Relaxed crystal structures

La(OH)2Cl (P21/m), relaxed in r2SCAN:
{"group": "P2_1/m", "cell": {"a": 6.327, "b": 4, "c": 6.937, "beta": 113.63}, "sites": [["La", "2e", 0.1871, 0.25, 0.3649], ["O", "2e", 0.0762, 0.25, 0.6666], ["O", "2e", 0.6016, 0.25, 0.4192], ["H", "2e", 0.201, 0.25, 0.8046], ["H", "2e", 0.6114, 0.25, 0.2837], ["Cl", "2e", 0.7443, 0.25, 0.9427]]}

LaY2O3Br3 (C2/m), relaxed in r2SCAN:
{"group": "C2/m", "cell": {"a": 16.64, "b": 5.564, "c": 8.48, "beta": 90.14}, "sites": [["La", "4i", 0.0826, 0, 0.1553], ["Y", "4i", 0.4149, 0, 0.125], ["Y", "4i", 0.753, 0, 0.1279], ["O", "4g", 0, 0.2565, 0], ["O", "8j", 0.332, 0.2465, -0.0034], ["Br", "4i", 0.0902, 0, 0.673], ["Br", "4i", 0.4178, 0, 0.6638], ["Br", "4i", 0.743, 0, 0.6728]]}

LaLuO2Br2 (Pmma), relaxed in r2SCAN:
{"group": "Pmma", "cell": {"a": 5.556, "b": 5.58, "c": 8.466}, "sites": [["La", "2e", 0.25, 0, 0.1536], ["Lu", "2f", 0.25, 0.5, 0.8808], ["O", "4g", 0, 0.2602, 0], ["Br", "2e", 0.25, 0, 0.6692], ["Br", "2f", 0.25, 0.5, 0.3337]]}

LaY2O3Br3 (C2/m), relaxed in r2SCAN:
{"group": "C2/m", "cell": {"a": 6.8, "b": 11.772, "c": 10.504, "beta": 102.55}, "sites": [["La", "4i", 0.2178, 0, 0.1497], ["Y", "8j", 0.2118, 0.3328, 0.1369], ["O", "4i", 0.8488, 0, 0.0835], ["O", "8j", 0.8671, 0.3275, 0.0838], ["Br", "4i", 0.6298, 0, 0.3306], ["Br", "8j", 0.6009, 0.3238, 0.3301]]}

LaAc2O3Br3 (C2/m), relaxed in r2SCAN:
{"group": "C2/m", "cell": {"a": 18.047, "b": 6.019, "c": 7.615, "beta": 90.01}, "sites": [["La", "4i", 0.0835, 0, 0.1484], ["Ac", "4i", 0.4174, 0, 0.1694], ["Ac", "4i", 0.7492, 0, 0.1672], ["O", "4g", 0, 0.2449, 0], ["O", "8j", 0.3345, 0.2526, 0.0006], ["Br", "4i", 0.0816, 0, 0.6372], ["Br", "4i", 0.4164, 0, 0.6396], ["Br", "4i", 0.7521, 0, 0.6381]]}

La(OH)2Br (P21/m), relaxed in r2SCAN:
{"group": "P2_1/m", "cell": {"a": 6.399, "b": 4.042, "c": 7.185, "beta": 113.11}, "sites": [["La", "2e", 0.191, 0.25, 0.3745], ["O", "2e", 0.0702, 0.25, 0.6596], ["O", "2e", 0.6026, 0.25, 0.4247], ["H", "2e", 0.1903, 0.25, 0.7936], ["H", "2e", 0.6081, 0.25, 0.2921], ["Br", "2e", 0.733, 0.25, 0.9426]]}
